Relaxed structures: Au(001) on Nb2C(01−12) (anti-CdI2 structure)

The metal film is strained to fit the substrate, and the learned potential PET-MAD placed it. DFT then relaxed the substrate's upper half and the film's two nearest planes, with the rest of the film rigid.

The substrate's slab alone (25 C and 50 Nb atoms), relaxed in r2SCAN+rVV10:
75
Lattice="3.1269 7.3519 0 -12.5077 7.3519 0 0 0 27.3451" pbc="T T F"
Nb -7.816 5.429 5.5
Nb -4.689 5.429 5.5
Nb -1.562 5.429 5.5
Nb 1.565 5.429 5.5
Nb -7.816 12.781 5.5
C -6.252 3.944 5.636
C -3.125 3.944 5.636
C 0.002 3.944 5.636
C -9.379 11.296 5.636
C -6.252 11.296 5.636
Nb -1.561 2.507 6.082
Nb -10.942 9.859 6.082
Nb -7.815 9.859 6.082
Nb -4.688 9.859 6.082
Nb -1.561 9.859 6.082
Nb 0.001 0.142 7.195
Nb -9.38 7.494 7.195
Nb -6.253 7.494 7.195
Nb -3.126 7.494 7.195
Nb 0 7.494 7.195
C -7.817 5.982 7.532
C -4.69 5.982 7.532
C -1.563 5.982 7.532
C 1.564 5.982 7.532
C -7.817 13.334 7.532
Nb -6.254 4.488 7.851
Nb -3.127 4.488 7.851
Nb 0 4.488 7.851
Nb -9.38 11.84 7.851
Nb -6.254 11.84 7.851
Nb -1.563 2.136 9.018
Nb -10.944 9.488 9.018
Nb -7.817 9.488 9.018
Nb -4.69 9.488 9.018
Nb -1.563 9.488 9.018
C 0 0.628 9.327
C -9.381 7.98 9.327
C -6.254 7.98 9.327
C -3.127 7.98 9.327
C 0 7.98 9.327
Nb -10.945 6.477 9.643
Nb -7.818 6.477 9.643
Nb -4.691 6.477 9.643
Nb -1.564 6.477 9.643
Nb 1.563 6.477 9.643
Nb -6.257 4.122 10.804
Nb -3.13 4.122 10.804
Nb -0.003 4.122 10.804
Nb -9.384 11.473 10.804
Nb -6.257 11.473 10.804
C -1.565 2.628 11.12
C -10.946 9.98 11.12
C -7.819 9.98 11.12
C -4.692 9.98 11.12
C -1.565 9.98 11.12
Nb -0.001 1.117 11.461
Nb -9.382 8.469 11.461
Nb -6.255 8.469 11.461
Nb -3.128 8.469 11.461
Nb -0.001 8.469 11.461
Nb -7.82 6.105 12.57
Nb -4.693 6.105 12.57
Nb -1.566 6.105 12.57
Nb 1.561 6.105 12.57
Nb -7.82 13.457 12.57
C -6.257 4.664 13.017
C -3.13 4.664 13.017
C -0.003 4.664 13.017
C -9.384 12.016 13.017
C -6.257 12.016 13.017
Nb -4.694 3.18 13.153
Nb -1.567 3.18 13.153
Nb -10.947 10.532 13.153
Nb -7.821 10.532 13.153
Nb -4.694 10.532 13.153

The strained film alone (56 Au atoms), relaxed in r2SCAN+rVV10:
56
Lattice="3.1269 7.3519 0 -12.5077 7.3519 0 0 0 27.3451" pbc="T T F"
Au 0.166 0.496 15.33
Au -0.95 3.122 15.33
Au 1.73 4.172 15.33
Au -4.747 4.697 15.33
Au -2.067 5.747 15.33
Au -8.544 6.272 15.33
Au 0.613 6.797 15.33
Au -5.864 7.323 15.33
Au -3.184 8.373 15.33
Au -9.661 8.898 15.33
Au -0.504 9.423 15.33
Au -6.981 9.948 15.33
Au -4.301 10.998 15.33
Au -8.098 12.574 15.33
Au -1.731 1.286 17.394
Au 0.949 2.336 17.394
Au -2.848 3.912 17.394
Au -0.168 4.962 17.394
Au -6.645 5.487 17.394
Au 2.512 6.012 17.394
Au -3.965 6.537 17.394
Au -10.442 7.062 17.394
Au -1.285 7.587 17.394
Au -7.762 8.113 17.394
Au -5.082 9.163 17.394
Au -2.401 10.213 17.394
Au -8.879 10.738 17.394
Au -6.198 11.789 17.394
Au 0.172 0.504 19.47
Au -0.945 3.13 19.47
Au 1.735 4.18 19.47
Au -4.742 4.705 19.47
Au -2.062 5.756 19.47
Au -8.539 6.281 19.47
Au 0.618 6.806 19.47
Au -5.859 7.331 19.47
Au -3.179 8.381 19.47
Au -9.656 8.907 19.47
Au -0.498 9.432 19.47
Au -6.976 9.957 19.47
Au -4.295 11.007 19.47
Au -8.092 12.582 19.47
Au -1.727 1.292 21.52
Au 0.953 2.342 21.52
Au -2.844 3.918 21.52
Au -0.163 4.968 21.52
Au -6.641 5.493 21.52
Au 2.517 6.018 21.52
Au -3.96 6.543 21.52
Au -10.438 7.069 21.52
Au -1.28 7.594 21.52
Au -7.757 8.119 21.52
Au -5.077 9.169 21.52
Au -2.397 10.219 21.52
Au -8.874 10.744 21.52
Au -6.194 11.795 21.52
